Relaxed structures from a DFT study of gaseous MnCl3; name: manganese trichloride

They can include metastable forms and fragments. An ion may have rearranged or come apart. Learned potentials proposed many of the starting structures.

The neutral form of MnCl3 (3 Cl and 1 Mn atoms, quintet), relaxed in ωB97X-D3(BJ):
4
pbc="F F F"
Mn -0.139 -0.137 0.059
Cl 0.851 -2.009 0.303
Cl -2.021 0.858 0.166
Cl 1.309 1.288 -0.528

The cation of MnCl3 (3 Cl and 1 Mn atoms, charge +1, sextet), relaxed in ωB97X-D3(BJ):
4
pbc="F F F"
Mn -0.499 -0.268 -0.327
Cl -2.058 -1.237 -1.378
Cl 0.742 0.696 1.698
Cl 1.815 0.809 0.007

The anion of MnCl3 (3 Cl and 1 Mn atoms, charge -1, sextet), relaxed in ωB97X-D3(BJ):
4
pbc="F F F"
Mn 0.001 0.002 0.003
Cl 0.756 -2.085 0.595
Cl -2.241 0.484 0.123
Cl 1.484 1.599 -0.721
